Relaxed structures: I41/amd ZrSiO4(100) on F-43m GaSb(110)

2 cells of ZrSiO4(100) on 3 of GaSb(110), with [001] along [001]; the film is strained by +2.0% and −1.9% in the plane and −0.1% along its normal. The learned potential PET-MAD placed the film on the substrate, for up to three pairs of terminations. DFT then relaxed up to 6 Å on each side of the interface, with the rest of the substrate held and the rest of the film rigid, and the same atoms of each slab alone.

The strained slab of I41/amd ZrSiO4(100) alone (96 O, 24 Si and 24 Zr atoms), relaxed in r2SCAN+rVV10:
144
Lattice="0 6.1097 0 -12.9606 0 0 0 0 32" pbc="T T F"
O -10.806 4.715 6.609
O -4.326 4.715 6.608
O -7.566 5.692 6.609
O -1.086 5.692 6.609
O -11.978 0.984 7.638
O -9.634 0.984 7.639
O -5.498 0.984 7.638
O -3.154 0.984 7.639
O -12.874 3.313 7.639
O -8.738 3.313 7.64
O -6.394 3.313 7.639
O -2.258 3.313 7.64
Si -7.566 4.475 7.657
Si -1.086 4.475 7.657
Si -10.806 5.931 7.657
Si -4.326 5.931 7.657
Zr -7.566 1.305 7.812
Zr -1.086 1.305 7.812
Zr -10.806 2.991 7.812
Zr -4.326 2.991 7.812
O -10.807 4.949 9.004
O -4.327 4.949 9.004
O -7.565 5.458 9.004
O -1.084 5.458 9.004
O -7.565 1.796 9.84
O -1.085 1.796 9.84
O -10.807 2.501 9.839
O -4.326 2.501 9.839
O -12.011 0.315 11.059
O -9.601 0.313 11.054
O -5.531 0.315 11.059
O -3.121 0.313 11.054
Si -10.805 1.405 11.054
Si -4.325 1.405 11.054
Si -7.566 2.893 11.054
Si -1.086 2.893 11.054
O -12.841 3.983 11.059
O -8.771 3.985 11.054
O -6.36 3.983 11.058
O -2.29 3.985 11.054
Zr -10.806 4.468 11.055
Zr -4.325 4.468 11.055
Zr -7.566 5.94 11.055
Zr -1.086 5.94 11.055
O -7.571 1.827 12.273
O -1.091 1.827 12.273
O -10.799 2.472 12.273
O -4.319 2.472 12.273
O -10.805 4.88 13.132
O -4.325 4.88 13.132
O -7.568 5.528 13.132
O -1.087 5.528 13.132
O -12.849 3.357 14.349
O -6.369 3.357 14.349
O -12.003 0.942 14.351
O -9.604 0.944 14.352
O -5.522 0.942 14.351
O -3.124 0.944 14.352
Zr -7.565 1.392 14.352
Zr -1.084 1.392 14.352
Zr -10.808 2.905 14.352
Zr -4.328 2.905 14.352
O -8.767 3.353 14.354
O -2.287 3.353 14.354
Si -7.568 4.453 14.351
Si -1.087 4.453 14.351
Si -10.804 5.955 14.351
Si -4.324 5.955 14.351
O -10.811 4.881 15.571
O -4.331 4.881 15.571
O -7.559 5.527 15.57
O -1.079 5.527 15.57
O -7.565 1.826 16.43
O -1.085 1.826 16.43
O -10.808 2.473 16.43
O -4.327 2.473 16.43
O -9.609 0.302 17.647
O -3.129 0.302 17.647
Si -10.808 1.398 17.648
Si -4.327 1.398 17.648
Si -7.564 2.9 17.649
Si -1.084 2.9 17.649
O -8.763 3.997 17.649
O -2.282 3.997 17.649
Zr -10.805 4.447 17.65
Zr -4.324 4.447 17.65
Zr -7.568 5.96 17.65
Zr -1.087 5.96 17.65
O -12.007 0.298 17.651
O -5.527 0.298 17.651
O -12.845 3.999 17.65
O -6.364 3.999 17.65
O -7.571 1.827 18.869
O -1.091 1.827 18.869
O -10.799 2.472 18.868
O -4.319 2.472 18.868
O -10.805 4.88 19.727
O -4.325 4.88 19.727
O -7.568 5.528 19.727
O -1.087 5.528 19.727
O -12.01 0.93 20.941
O -9.604 0.93 20.944
O -5.529 0.93 20.941
O -3.123 0.93 20.944
Zr -7.566 1.413 20.949
Zr -1.086 1.413 20.949
Zr -10.807 2.884 20.947
Zr -4.326 2.884 20.947
O -12.844 3.368 20.94
O -8.77 3.369 20.946
O -6.364 3.368 20.94
O -2.29 3.369 20.946
Si -7.566 4.46 20.945
Si -1.086 4.46 20.945
Si -10.807 5.947 20.946
Si -4.327 5.947 20.946
O -10.809 4.852 22.16
O -4.329 4.852 22.16
O -7.566 5.555 22.16
O -1.086 5.555 22.16
O -7.564 1.892 22.998
O -1.083 1.892 22.998
O -10.81 2.406 22.998
O -4.329 2.406 22.998
Zr -10.807 4.353 24.184
Zr -4.327 4.353 24.184
Zr -7.567 6.047 24.185
Zr -1.086 6.047 24.185
Si -10.807 1.42 24.346
Si -4.327 1.42 24.346
Si -7.567 2.874 24.349
Si -1.087 2.874 24.349
O -11.981 0.259 24.366
O -9.633 0.258 24.361
O -5.501 0.259 24.366
O -3.153 0.258 24.361
O -12.874 4.037 24.367
O -8.74 4.038 24.366
O -6.393 4.037 24.367
O -2.26 4.038 24.366
O -7.569 1.663 25.397
O -1.088 1.663 25.397
O -10.806 2.631 25.396
O -4.325 2.631 25.396
